Relaxed structures from a DFT study of these cases:
- N on O's site with added H near the interface of amorphous Al2O3 on bixbyite In2O3(001)
- N on O's site near the interface of amorphous Al2O3 on bixbyite In2O3(001)

They can include metastable forms and reference structures, such as a clean host or a free molecule. Learned potentials proposed many of the starting structures, and made any amorphous part.

A periodic cell (Al44In48NO137, charge +2, net moment 1 μB), relaxed in r2SCAN:
230
Lattice="10.1571 0 0 0 10.1571 0 0 0 26.5713" pbc="T T T"
O 6.514 4.052 0.12
O 1.992 4.528 0.308
O 3.896 9.482 0.352
In 2.691 7.787 0.958
In 7.896 2.708 1.111
In 0.097 4.969 1.09
In 7.616 7.768 1.142
In 0.227 9.848 1.07
In 5.309 0.586 1.244
In 2.718 2.784 1.25
In 5.36 5.443 1.264
O 9.325 1.256 2.096
O 1.204 6.449 2.147
O 6.319 9.109 2.132
O 4.212 4.043 2.235
O 4.013 6.803 2.341
O 1.726 9.18 2.417
O 8.746 4.148 2.48
O 6.799 6.357 2.527
O 9.079 8.675 2.47
O 3.672 1.34 2.551
O 6.513 1.757 2.622
O 1.378 3.636 2.693
In 7.827 0.134 3.317
In 2.656 5.257 3.31
In 0.476 7.771 3.646
In 9.972 2.687 3.68
In 5.513 7.779 3.661
In 4.917 2.683 3.761
In 2.655 0.168 3.99
In 7.785 5.237 4.052
O 1.334 1.71 4.843
O 6.43 3.697 4.827
O 9.095 6.826 4.806
O 3.995 8.737 4.769
O 8.731 1.28 4.87
O 3.643 4.151 4.909
O 1.72 6.363 4.891
O 6.781 9.211 4.859
O 6.303 6.455 5.237
O 1.236 9.122 5.213
O 4.081 1.351 5.288
O 9.192 4.042 5.263
In 0.132 0.502 6.211
In 2.661 2.722 6.214
In 7.757 2.706 6.21
In 5.196 4.92 6.221
In 0.137 5.604 6.21
In 2.651 7.794 6.207
In 7.735 7.791 6.198
In 5.207 9.974 6.197
O 6.313 1.372 7.18
O 1.237 4.067 7.21
O 4.074 6.455 7.202
O 9.167 9.129 7.187
O 1.682 1.298 7.601
O 9.08 1.735 7.641
O 6.763 4.13 7.553
O 8.708 6.375 7.558
O 6.384 8.761 7.631
O 3.608 9.223 7.569
O 3.985 3.684 7.675
O 1.317 6.849 7.667
In 7.727 0.174 8.377
In 2.65 5.266 8.408
In 0.456 2.714 8.737
In 5.531 2.708 8.733
In 4.824 7.812 8.736
In 9.922 7.798 8.755
In 2.629 0.181 9.112
In 7.722 5.255 9.063
O 6.363 6.829 9.833
O 6.753 1.278 9.94
O 3.977 1.76 9.931
O 9.068 3.668 9.858
O 8.68 9.232 9.939
O 1.668 4.154 9.975
O 3.584 6.402 9.972
O 1.278 8.777 9.976
O 6.301 4.061 10.298
O 9.14 6.448 10.327
O 1.204 1.383 10.394
O 4.024 9.169 10.355
In 7.716 2.716 11.244
In 5.173 5.603 11.232
In 7.688 7.793 11.235
In 5.173 0.547 11.274
In 2.634 2.756 11.293
In 0.086 4.888 11.255
In 2.644 7.828 11.319
In 0.047 10.015 11.309
O 4.061 4.093 12.231
O 6.226 9.121 12.216
O 1.202 6.426 12.271
O 9.102 1.373 12.396
O 8.675 4.135 12.593
O 6.741 6.331 12.574
O 9.033 8.773 12.648
O 6.355 1.813 12.654
O 3.968 6.881 12.719
O 3.572 1.396 12.795
O 1.311 3.66 12.79
O 1.561 9.201 12.876
In 7.596 0.127 13.407
In 2.628 5.333 13.452
In 4.863 2.824 13.816
In 9.863 2.788 13.85
In 0.317 7.648 13.764
In 5.572 7.67 13.827
In 7.767 5.269 14.126
In 2.445 0.389 14.163
O 8.802 6.967 14.746
O 3.904 8.97 14.789
O 3.703 4.333 14.891
O 6.866 8.969 14.887
O 0.793 1.334 15.111
O 6.548 3.581 15.077
O 1.712 6.711 15.109
O 8.397 1.25 15.195
O 5.502 1.238 15.255
O 9.227 4.162 15.296
O 6.05 6.172 15.312
Al 6.948 2.006 15.822
Al 8.006 8.072 15.867
N 3.639 8.627 16.132
Al 9.697 0.561 16.202
O 3.092 1.118 16.171
Al 4.589 0.117 16.265
O 1.446 3.854 16.345
Al 5.995 4.762 16.325
Al 3.091 4.517 16.509
Al 2.321 7.336 16.633
O 9.373 9.051 16.558
Al 10.018 4.786 16.72
Al 1.739 2.085 16.766
O 4.673 3.868 17.159
O 9.644 6.421 17.315
O 7.432 4.805 17.385
O 7.238 7.715 17.382
O 0.441 1.185 17.603
O 7.236 2 17.561
O 2.925 5.933 17.552
O 5.598 9.888 17.61
O 1.503 8.314 17.884
O 9.707 3.864 18.302
Al 7.879 6.325 18.283
Al 9.893 8.047 18.264
O 2.431 2.836 18.371
Al 7.94 3.409 18.42
Al 5.917 8.192 18.582
Al 4.181 3.102 18.668
Al 6.489 0.75 18.78
O 4.14 7.888 18.857
O 6.342 6.487 19.247
Al 0.706 0.701 19.328
Al 1.044 3.612 19.345
Al 2.614 8.675 19.285
O 4.953 1.686 19.388
Al 3.352 6.15 19.445
O 9.708 9.513 19.462
O 8.966 7.026 19.562
O 2.419 0.225 19.671
O 6.882 3.816 19.725
O 4.264 4.505 19.69
O 6.777 9.341 19.655
O 7.714 1.388 20.029
O 1.814 4.963 20.119
O 0.338 2.207 20.203
O 2.148 7.338 20.292
Al 6.038 5.313 20.549
Al 8.246 9.775 20.653
Al 3.982 0.963 20.82
Al 6.568 2.531 20.979
O 4.386 6.293 21.149
Al 8.617 6.793 21.302
O 3.155 2.453 21.498
Al 3.818 4.189 21.479
Al 9.349 2.256 21.634
Al 1.676 6.159 21.629
O 7.368 5.653 21.714
O 3.748 9.498 21.747
O 5.583 1.214 21.761
O 5.534 3.941 21.809
O 7.927 8.372 21.839
O 9.26 0.497 21.963
O 10.093 6.11 22.044
O 7.835 2.928 22.133
Al 4.037 7.71 22.184
O 0.208 3.395 22.539
O 2.534 4.673 22.584
Al 1.886 2.861 22.827
O 2.45 7.334 22.85
O 1.534 0.977 22.938
Al 6.992 4.247 23.102
Al 2.966 10.142 23.21
Al 0.051 0.059 23.4
Al 10.002 4.956 23.442
Al 6.973 8.305 23.375
Al 5.769 1.187 23.514
O 5.246 7.758 23.489
O 0.148 8.556 23.95
O 6.945 10.034 23.994
O 4.138 0.92 24.122
O 6.199 2.743 24.169
O 8.469 4.676 24.188
O 6.162 5.415 24.16
O 7.981 7.381 24.458
Al 1.792 7.694 24.541
O 1.727 3.174 24.605
O 0.921 5.865 24.572
O 2.525 9.345 24.659
O 9.533 1.07 24.753
Al 4.867 6.37 24.897
Al 2.374 4.893 25.216
O 4.148 4.595 25.294
Al 7.516 5.798 25.286
Al 7.971 0.376 25.383
Al 9.479 7.787 25.411
O 3.17 6.812 25.461
Al 0.512 2.268 25.564
Al 5.304 3.278 25.587
Al 3.252 0.479 25.756
O 6.048 6.745 26.297
O 0.909 8.079 26.327
O 8.649 9.171 26.313
O 4.247 2.019 26.435
O 1.621 1.179 26.521
O 6.971 1.195 26.512
O 9.628 3.234 26.552
O 8.822 6.351 26.557

A periodic cell (Al44In48NO137, charge +2, net moment 1 μB), relaxed in r2SCAN:
230
Lattice="10.1571 0 0 0 10.1571 0 0 0 26.5713" pbc="T T T"
O 6.51 4.045 0.111
O 1.984 4.532 0.285
O 3.891 9.478 0.341
In 2.686 7.783 0.952
In 7.89 2.704 1.105
In 0.094 4.967 1.081
In 7.615 7.765 1.135
In 0.223 9.846 1.063
In 5.303 0.58 1.239
In 2.715 2.791 1.237
In 5.359 5.44 1.252
O 9.32 1.254 2.087
O 1.203 6.448 2.137
O 6.318 9.105 2.126
O 4.21 4.042 2.225
O 4.012 6.8 2.328
O 1.724 9.177 2.409
O 3.668 1.341 2.541
O 8.745 4.144 2.473
O 6.799 6.352 2.517
O 9.079 8.672 2.461
O 6.511 1.752 2.612
O 1.375 3.637 2.68
In 7.827 0.13 3.312
In 2.656 5.255 3.304
In 0.476 7.768 3.641
In 9.974 2.684 3.673
In 5.515 7.772 3.656
In 4.917 2.681 3.752
In 2.658 0.164 3.982
In 7.787 5.233 4.047
O 1.338 1.707 4.835
O 6.434 3.689 4.821
O 9.098 6.821 4.799
O 3.998 8.733 4.76
O 8.735 1.275 4.864
O 3.646 4.145 4.9
O 1.721 6.359 4.883
O 6.785 9.204 4.852
O 6.309 6.448 5.229
O 1.239 9.117 5.205
O 4.087 1.345 5.279
O 9.195 4.038 5.257
In 0.137 0.496 6.207
In 2.669 2.714 6.207
In 7.763 2.7 6.209
In 5.202 4.912 6.215
In 0.142 5.598 6.207
In 2.655 7.788 6.201
In 7.742 7.787 6.194
In 5.214 9.97 6.193
O 6.321 1.365 7.179
O 1.245 4.059 7.202
O 4.08 6.448 7.186
O 9.174 9.123 7.188
O 1.694 1.288 7.595
O 9.09 1.728 7.636
O 6.771 4.125 7.551
O 8.714 6.369 7.553
O 6.393 8.754 7.625
O 3.617 9.215 7.559
O 3.996 3.672 7.668
O 1.321 6.841 7.663
In 7.737 0.167 8.38
In 2.66 5.253 8.4
In 0.471 2.701 8.733
In 5.544 2.706 8.737
In 4.834 7.801 8.725
In 9.924 7.79 8.758
In 2.645 0.172 9.106
In 7.729 5.254 9.062
O 6.374 6.83 9.837
O 6.771 1.278 9.938
O 3.994 1.748 9.932
O 9.083 3.66 9.851
O 3.602 6.387 9.946
O 1.685 4.129 9.969
O 1.288 8.77 9.969
O 8.689 9.226 9.951
O 6.323 4.062 10.302
O 9.137 6.44 10.327
O 4.042 9.16 10.342
O 1.22 1.366 10.393
In 7.745 2.715 11.243
In 0.104 4.875 11.24
In 5.193 5.607 11.236
In 5.192 0.537 11.274
In 2.649 2.729 11.299
In 2.659 7.81 11.293
In 7.686 7.79 11.252
In 0.072 9.997 11.316
O 4.08 4.072 12.206
O 1.212 6.411 12.221
O 6.234 9.124 12.235
O 9.133 1.362 12.399
O 6.392 1.822 12.642
O 8.72 4.126 12.606
O 6.745 6.35 12.612
O 3.98 6.858 12.67
O 9.059 8.751 12.659
O 3.611 1.375 12.819
O 1.347 3.643 12.796
O 1.613 9.166 12.889
In 7.621 0.128 13.401
In 2.65 5.323 13.428
In 0.344 7.608 13.739
In 4.908 2.845 13.789
In 9.919 2.76 13.863
In 5.505 7.679 13.888
In 7.832 5.295 14.122
In 2.547 0.3 14.207
O 8.862 6.962 14.834
O 3.843 4.415 14.865
O 6.892 9.005 14.891
O 1.748 6.607 15.01
O 0.873 1.262 15.114
O 6.628 3.631 15.059
N 4.023 8.894 15.104
O 5.601 1.308 15.218
O 8.477 1.258 15.199
O 9.296 4.152 15.316
O 6.159 6.233 15.357
Al 7.046 2.064 15.793
Al 7.973 8.074 15.871
Al 4.665 0.198 16.179
Al 9.761 0.524 16.202
O 3.189 1.174 16.212
O 3.274 8.485 16.156
O 1.567 3.816 16.295
Al 6.04 4.787 16.297
Al 3.174 4.574 16.462
O 9.35 9.033 16.609
Al 0.023 4.765 16.689
Al 1.882 7.149 16.716
Al 1.805 2.073 16.787
O 4.726 3.904 17.155
O 0.187 6.465 17.202
O 7.491 4.874 17.393
O 7.253 7.709 17.423
O 7.257 2.045 17.545
O 0.472 1.186 17.606
O 2.926 5.937 17.566
O 5.556 9.887 17.58
O 1.489 8.454 17.928
O 9.767 3.907 18.281
Al 9.914 8.063 18.271
O 2.447 2.837 18.403
Al 7.996 3.441 18.418
Al 7.656 6.322 18.403
Al 5.861 8.263 18.578
Al 6.482 0.789 18.745
Al 4.195 3.135 18.651
O 4.13 7.931 18.904
Al 0.704 0.694 19.332
O 6.213 6.552 19.319
Al 2.605 8.707 19.29
O 4.969 1.721 19.376
Al 1.076 3.612 19.365
Al 3.356 6.181 19.425
O 8.966 6.918 19.444
O 9.687 9.505 19.491
O 6.767 9.385 19.626
O 2.421 0.256 19.714
O 6.912 3.871 19.706
O 4.293 4.535 19.676
O 7.709 1.421 20.002
O 0.316 2.212 20.189
O 1.872 4.927 20.186
O 2.11 7.334 20.26
Al 5.981 5.315 20.585
Al 8.229 9.812 20.645
Al 3.961 0.984 20.808
Al 6.551 2.555 20.949
O 4.326 6.28 21.182
Al 8.62 6.781 21.258
O 3.137 2.476 21.492
Al 3.766 4.223 21.462
Al 9.338 2.272 21.627
Al 1.685 6.175 21.632
O 5.576 1.228 21.74
O 7.352 5.674 21.691
O 3.75 9.508 21.748
O 5.505 3.946 21.795
O 7.931 8.365 21.783
O 9.233 0.517 21.964
O 10.089 6.114 22.009
O 7.819 2.946 22.109
Al 4.026 7.727 22.191
O 0.203 3.406 22.527
O 2.531 4.684 22.644
Al 1.879 2.868 22.833
O 2.43 7.364 22.839
O 1.522 0.983 22.925
Al 6.977 4.235 23.102
Al 2.956 10.152 23.203
Al 6.979 8.3 23.342
Al 0.039 0.07 23.393
Al 9.992 4.968 23.425
Al 5.763 1.188 23.493
O 5.252 7.761 23.472
O 0.138 8.568 23.94
O 6.947 10.032 23.964
O 4.133 0.926 24.11
O 6.155 5.417 24.143
O 6.193 2.743 24.156
O 8.46 4.678 24.169
O 7.983 7.38 24.43
Al 1.782 7.706 24.537
O 1.713 3.166 24.606
O 0.903 5.878 24.558
O 9.522 1.074 24.748
O 2.516 9.356 24.652
Al 4.862 6.366 24.89
Al 2.368 4.894 25.187
O 4.147 4.594 25.298
Al 7.51 5.804 25.269
Al 7.96 0.371 25.369
O 3.164 6.813 25.434
Al 9.474 7.786 25.398
Al 0.501 2.266 25.565
Al 5.298 3.271 25.581
Al 3.247 0.481 25.751
O 6.047 6.742 26.281
O 0.906 8.079 26.314
O 8.641 9.167 26.3
O 4.24 2.015 26.426
O 1.613 1.177 26.519
O 6.959 1.192 26.496
O 9.616 3.236 26.545
O 8.816 6.353 26.54

A periodic cell (Al44In48NO137, charge +1), relaxed in r2SCAN:
230
Lattice="10.1571 0 0 0 10.1571 0 0 0 26.5713" pbc="T T T"
O 6.502 4.046 0.12
O 1.982 4.528 0.291
O 3.888 9.484 0.347
In 2.682 7.786 0.949
In 7.888 2.708 1.107
In 0.09 4.968 1.079
In 7.607 7.768 1.133
In 0.218 9.849 1.063
In 5.3 0.589 1.24
In 2.71 2.788 1.241
In 5.35 5.445 1.252
O 9.317 1.257 2.089
O 1.196 6.451 2.137
O 6.312 9.109 2.123
O 4.203 4.046 2.227
O 4.005 6.804 2.33
O 1.718 9.181 2.408
O 3.662 1.343 2.543
O 8.738 4.15 2.472
O 6.791 6.357 2.517
O 9.072 8.676 2.461
O 6.504 1.757 2.617
O 1.367 3.64 2.681
In 7.82 0.135 3.314
In 2.647 5.259 3.307
In 0.468 7.772 3.642
In 9.964 2.69 3.678
In 5.506 7.78 3.657
In 4.908 2.687 3.758
In 2.647 0.17 3.986
In 7.777 5.24 4.048
O 1.327 1.714 4.832
O 6.423 3.699 4.82
O 9.086 6.829 4.797
O 3.985 8.739 4.756
O 6.772 9.211 4.849
O 8.723 1.286 4.863
O 3.636 4.152 4.899
O 1.711 6.367 4.88
O 6.296 6.456 5.227
O 1.227 9.125 5.203
O 4.074 1.353 5.278
O 9.184 4.046 5.255
In 0.125 0.506 6.212
In 2.655 2.724 6.214
In 7.75 2.711 6.216
In 5.189 4.923 6.222
In 0.128 5.607 6.213
In 2.643 7.797 6.206
In 7.727 7.795 6.199
In 5.199 9.978 6.198
O 6.305 1.377 7.173
O 1.231 4.067 7.201
O 4.067 6.46 7.186
O 9.155 9.133 7.176
O 6.758 4.138 7.55
O 1.678 1.3 7.586
O 9.077 1.739 7.634
O 8.695 6.377 7.55
O 6.374 8.764 7.621
O 3.602 9.228 7.552
O 3.982 3.687 7.664
O 1.302 6.847 7.651
In 7.717 0.18 8.384
In 2.643 5.266 8.41
In 0.453 2.717 8.744
In 5.526 2.719 8.745
In 4.816 7.816 8.74
In 9.907 7.801 8.758
In 2.626 0.187 9.107
In 7.71 5.269 9.074
O 9.06 3.676 9.849
O 6.358 6.842 9.835
O 6.746 1.297 9.933
O 3.969 1.767 9.92
O 3.581 6.406 9.946
O 1.276 8.78 9.93
O 8.67 9.233 9.931
O 1.664 4.15 9.971
O 6.295 4.081 10.298
O 9.127 6.454 10.326
O 4.023 9.178 10.335
O 1.199 1.387 10.375
In 5.158 0.562 11.29
In 2.63 2.747 11.311
In 7.714 2.731 11.252
In 0.079 4.89 11.261
In 5.17 5.623 11.26
In 2.635 7.835 11.304
In 7.667 7.807 11.264
In 0.049 10.015 11.303
O 4.066 4.08 12.228
O 6.222 9.153 12.214
O 1.194 6.422 12.257
O 9.109 1.386 12.382
O 6.359 1.837 12.644
O 8.679 4.142 12.597
O 6.715 6.38 12.607
O 9.033 8.777 12.636
O 3.959 6.864 12.668
O 3.566 1.392 12.79
O 1.309 3.673 12.784
O 1.545 9.198 12.778
In 7.604 0.149 13.402
In 2.637 5.346 13.436
In 0.34 7.666 13.746
In 4.858 2.812 13.836
In 9.891 2.774 13.863
In 5.494 7.744 13.908
In 7.773 5.298 14.121
In 2.541 0.243 14.182
O 8.861 6.954 14.753
O 3.727 4.375 14.88
N 4.016 9.027 14.851
O 6.978 8.996 14.877
O 0.883 1.291 15.087
O 6.574 3.616 15.069
O 1.747 6.754 15.11
O 5.569 1.277 15.244
O 8.47 1.302 15.192
O 9.256 4.171 15.291
O 6.09 6.205 15.33
Al 7.003 2.044 15.809
Al 8.062 8.073 15.859
Al 4.627 0.079 16.177
Al 9.766 0.56 16.173
O 3.691 8.515 16.242
O 3.188 1.161 16.275
Al 6.011 4.785 16.317
O 1.478 3.859 16.352
Al 3.106 4.563 16.492
Al 2.374 7.398 16.626
O 9.426 9.056 16.554
Al 10.046 4.794 16.714
Al 1.803 2.081 16.767
O 4.68 3.904 17.151
O 9.656 6.423 17.322
O 7.447 4.813 17.385
O 7.284 7.737 17.381
O 0.472 1.201 17.59
O 7.253 2.011 17.557
O 2.925 5.963 17.558
O 5.6 9.877 17.581
O 1.514 8.325 17.899
Al 9.907 8.058 18.249
O 9.722 3.878 18.305
Al 7.898 6.336 18.274
O 2.435 2.845 18.403
Al 7.956 3.421 18.411
Al 5.921 8.207 18.543
Al 4.187 3.106 18.64
Al 6.487 0.75 18.745
O 4.157 7.895 18.906
O 6.351 6.494 19.231
Al 0.719 0.711 19.308
Al 1.056 3.615 19.345
Al 2.623 8.683 19.286
O 4.97 1.704 19.387
Al 3.365 6.164 19.432
O 9.716 9.527 19.454
O 8.977 7.037 19.563
O 6.78 9.348 19.634
O 2.428 0.233 19.686
O 6.9 3.82 19.722
O 4.28 4.512 19.673
O 7.715 1.387 20.025
O 1.832 4.956 20.143
O 0.337 2.208 20.198
O 2.153 7.343 20.299
Al 6.039 5.308 20.522
Al 8.246 9.78 20.629
Al 3.97 0.97 20.801
Al 6.555 2.525 20.957
O 4.378 6.276 21.158
Al 8.611 6.797 21.29
O 3.149 2.462 21.495
Al 3.807 4.21 21.461
Al 9.332 2.254 21.611
Al 1.673 6.163 21.622
O 7.36 5.657 21.705
O 3.747 9.499 21.748
O 5.572 1.212 21.755
O 5.527 3.939 21.796
O 7.92 8.377 21.829
O 9.252 0.498 21.959
O 10.088 6.114 22.038
O 7.82 2.923 22.125
Al 4.027 7.71 22.167
O 0.197 3.391 22.529
O 2.533 4.674 22.603
Al 1.88 2.864 22.814
O 2.445 7.335 22.85
O 1.53 0.978 22.937
Al 6.979 4.25 23.079
Al 2.964 10.144 23.204
Al 0.044 0.063 23.388
Al 9.994 4.955 23.427
Al 6.965 8.309 23.358
Al 5.761 1.191 23.501
O 5.239 7.757 23.479
O 0.143 8.56 23.944
O 6.935 10.035 23.988
O 4.134 0.919 24.122
O 6.191 2.743 24.165
O 8.46 4.68 24.174
O 6.153 5.412 24.151
O 7.972 7.387 24.446
Al 1.786 7.697 24.532
O 1.716 3.17 24.597
O 0.908 5.867 24.567
O 9.525 1.068 24.749
O 2.519 9.348 24.654
Al 4.859 6.374 24.883
Al 2.364 4.889 25.195
O 4.14 4.597 25.292
Al 7.51 5.803 25.266
Al 7.962 0.376 25.373
Al 9.473 7.788 25.399
O 3.163 6.816 25.454
Al 0.503 2.266 25.554
Al 5.295 3.28 25.578
Al 3.246 0.48 25.749
O 6.041 6.746 26.285
O 0.9 8.081 26.321
O 8.641 9.17 26.305
O 4.239 2.021 26.43
O 1.613 1.18 26.516
O 6.966 1.191 26.509
O 9.618 3.233 26.544
O 8.813 6.351 26.545

A periodic cell (Al44In48NO137, charge +3, net moment 2 μB), relaxed in r2SCAN:
230
Lattice="10.1571 0 0 0 10.1571 0 0 0 26.5713" pbc="T T T"
O 6.522 4.069 0.096
O 1.988 4.542 0.294
O 3.894 9.485 0.336
In 2.689 7.793 0.952
In 7.893 2.718 1.102
In 0.097 4.981 1.083
In 7.618 7.776 1.139
In 0.227 9.855 1.062
In 5.306 0.589 1.236
In 2.72 2.798 1.238
In 5.364 5.451 1.255
O 9.325 1.266 2.082
O 1.209 6.46 2.137
O 6.322 9.117 2.126
O 4.219 4.05 2.222
O 4.017 6.811 2.33
O 1.73 9.189 2.408
O 3.677 1.35 2.539
O 8.751 4.154 2.472
O 6.803 6.363 2.519
O 9.085 8.683 2.461
O 6.518 1.764 2.608
O 1.385 3.647 2.684
In 7.833 0.144 3.304
In 2.664 5.266 3.298
In 0.486 7.782 3.636
In 4.928 2.692 3.746
In 9.982 2.693 3.665
In 5.522 7.783 3.652
In 2.668 0.176 3.977
In 7.798 5.244 4.041
O 1.349 1.72 4.834
O 6.443 3.702 4.818
O 9.111 6.831 4.796
O 4.01 8.746 4.762
O 6.796 9.218 4.85
O 8.745 1.284 4.86
O 3.658 4.161 4.9
O 1.736 6.371 4.883
O 6.319 6.463 5.231
O 1.254 9.128 5.205
O 4.098 1.359 5.277
O 9.208 4.048 5.254
In 0.151 0.51 6.194
In 2.681 2.729 6.197
In 7.776 2.712 6.194
In 5.214 4.925 6.205
In 0.159 5.607 6.193
In 2.671 7.801 6.192
In 7.756 7.799 6.181
In 5.228 9.984 6.181
O 6.333 1.378 7.175
O 1.26 4.074 7.203
O 4.097 6.46 7.197
O 9.191 9.136 7.178
O 6.785 4.135 7.545
O 8.736 6.384 7.546
O 1.708 1.303 7.596
O 9.103 1.743 7.631
O 6.412 8.769 7.622
O 3.634 9.228 7.563
O 4.007 3.686 7.671
O 1.347 6.853 7.662
In 7.754 0.182 8.356
In 2.677 5.269 8.394
In 0.486 2.717 8.717
In 5.56 2.716 8.718
In 4.853 7.818 8.712
In 9.954 7.806 8.73
In 7.756 5.258 9.039
In 2.664 0.19 9.098
O 9.105 3.674 9.849
O 6.393 6.835 9.819
O 6.792 1.285 9.933
O 4.013 1.769 9.943
O 8.715 9.245 9.931
O 1.705 4.152 9.97
O 3.619 6.403 9.971
O 1.309 8.783 9.971
O 6.341 4.065 10.295
O 9.174 6.454 10.312
O 4.062 9.176 10.349
O 1.24 1.386 10.396
In 7.762 2.723 11.224
In 0.128 4.893 11.228
In 5.212 5.61 11.202
In 7.727 7.799 11.195
In 5.219 0.551 11.252
In 2.663 2.755 11.288
In 2.682 7.831 11.294
In 0.083 10.015 11.286
O 4.086 4.12 12.215
O 1.242 6.425 12.239
O 6.276 9.129 12.205
O 9.151 1.369 12.394
O 6.402 1.828 12.64
O 8.746 4.131 12.595
O 6.793 6.324 12.559
O 9.066 8.765 12.643
O 4 6.926 12.74
O 3.614 1.398 12.839
O 1.372 3.657 12.808
O 1.617 9.175 12.891
In 7.644 0.138 13.386
In 2.662 5.354 13.449
In 0.328 7.627 13.726
In 9.934 2.766 13.84
In 4.912 2.878 13.762
In 5.646 7.666 13.78
In 7.842 5.273 14.108
In 2.478 0.359 14.175
O 8.842 6.963 14.81
O 3.806 4.41 14.89
O 6.871 9.002 14.88
O 6.595 3.646 15.045
O 1.714 6.679 15.046
O 0.835 1.27 15.136
O 8.445 1.23 15.193
O 5.582 1.332 15.209
N 4.006 8.902 15.186
O 9.235 4.084 15.32
O 6.173 6.243 15.33
Al 7.045 2.087 15.777
Al 7.939 8.046 15.872
O 3.641 8.067 16.019
Al 4.698 0.284 16.229
Al 9.718 0.514 16.217
O 3.137 1.084 16.22
O 1.512 3.788 16.29
Al 6.023 4.803 16.296
Al 3.134 4.527 16.492
O 9.306 9.02 16.622
Al 10.082 4.669 16.718
Al 1.767 2.047 16.799
Al 1.675 6.988 16.788
O 4.713 3.905 17.166
O 0.042 6.378 17.22
O 7.481 4.848 17.396
O 7.235 7.688 17.428
O 7.22 2.029 17.53
O 0.443 1.163 17.62
O 2.834 5.884 17.587
O 5.546 9.87 17.588
O 1.455 8.404 17.862
O 9.725 3.842 18.308
Al 9.842 8.1 18.294
O 2.437 2.838 18.384
Al 7.654 6.3 18.412
Al 7.951 3.396 18.45
Al 5.847 8.236 18.597
Al 4.188 3.136 18.671
Al 6.464 0.781 18.758
O 4.1 7.909 18.862
O 6.199 6.538 19.314
Al 2.574 8.683 19.254
Al 0.684 0.695 19.357
O 4.935 1.694 19.358
Al 1.061 3.6 19.381
Al 3.313 6.16 19.444
O 8.941 6.936 19.46
O 9.666 9.51 19.499
O 6.75 9.379 19.634
O 2.395 0.229 19.678
O 6.855 3.868 19.705
O 4.26 4.531 19.694
O 7.693 1.438 19.979
O 0.319 2.205 20.217
O 1.834 4.933 20.177
O 2.07 7.333 20.24
Al 5.957 5.327 20.602
Al 8.205 9.817 20.667
Al 3.961 0.974 20.815
Al 6.547 2.566 20.966
O 4.311 6.302 21.17
Al 8.607 6.789 21.28
O 3.129 2.466 21.487
Al 3.764 4.205 21.48
Al 1.667 6.178 21.64
O 5.578 1.231 21.736
Al 9.347 2.28 21.662
O 7.339 5.676 21.688
O 3.736 9.515 21.743
O 5.496 3.952 21.808
O 7.913 8.372 21.795
O 9.214 0.522 21.969
O 10.074 6.117 22.02
O 7.822 2.961 22.104
Al 4.017 7.735 22.201
O 0.203 3.417 22.546
O 2.523 4.684 22.633
Al 1.875 2.869 22.846
O 2.416 7.371 22.832
O 1.506 0.987 22.917
Al 6.974 4.242 23.117
Al 2.941 0.002 23.202
Al 0.029 0.07 23.401
Al 9.984 4.977 23.443
Al 6.968 8.306 23.362
Al 5.755 1.191 23.498
O 5.242 7.771 23.477
O 0.129 8.569 23.939
O 6.939 10.04 23.97
O 4.12 0.939 24.1
O 6.15 5.429 24.143
O 6.189 2.75 24.151
O 8.452 4.681 24.178
O 7.977 7.38 24.436
Al 1.775 7.711 24.542
O 1.721 3.169 24.613
O 0.905 5.881 24.561
O 9.519 1.084 24.747
O 2.509 9.363 24.65
Al 4.858 6.372 24.897
Al 2.37 4.902 25.199
O 4.147 4.601 25.298
Al 7.5 5.802 25.286
Al 7.957 0.382 25.374
O 3.16 6.819 25.433
Al 9.467 7.792 25.404
Al 0.502 2.273 25.571
Al 5.301 3.28 25.583
Al 3.244 0.49 25.752
O 6.043 6.754 26.284
O 0.904 8.085 26.313
O 8.638 9.178 26.301
O 4.242 2.022 26.422
O 1.613 1.182 26.521
O 6.955 1.211 26.492
O 9.619 3.25 26.543
O 8.814 6.361 26.546
